Relaxed structures: bilayer Nb2Te6I

The layers stand free in vacuum.

One layer alone (2 I, 4 Nb and 12 Te atoms), relaxed in r2SCAN+rVV10:
18
Lattice="9.2641 0.0348 0 -5.5967 8.9017 0 0 0 27" pbc="T T F"
Te -0.82 6.465 14.345
Te 2.33 4.675 14.642
Te 3.756 1.292 15.007
Te 1.095 8.129 15.477
I -4.433 7.59 15.725
Te 0.452 2.978 15.751
Te 5.736 3.691 15.986
Nb -1.684 7.752 16.582
Nb 0.684 5.611 16.79
Nb 2.983 3.326 17.031
Nb 5.35 1.184 17.238
Te -2.069 5.245 17.835
I 8.1 1.346 18.096
Te 3.216 5.959 18.069
Te 2.573 0.808 18.344
Te -0.088 7.644 18.813
Te 1.337 4.262 19.179
Te 4.488 2.472 19.476
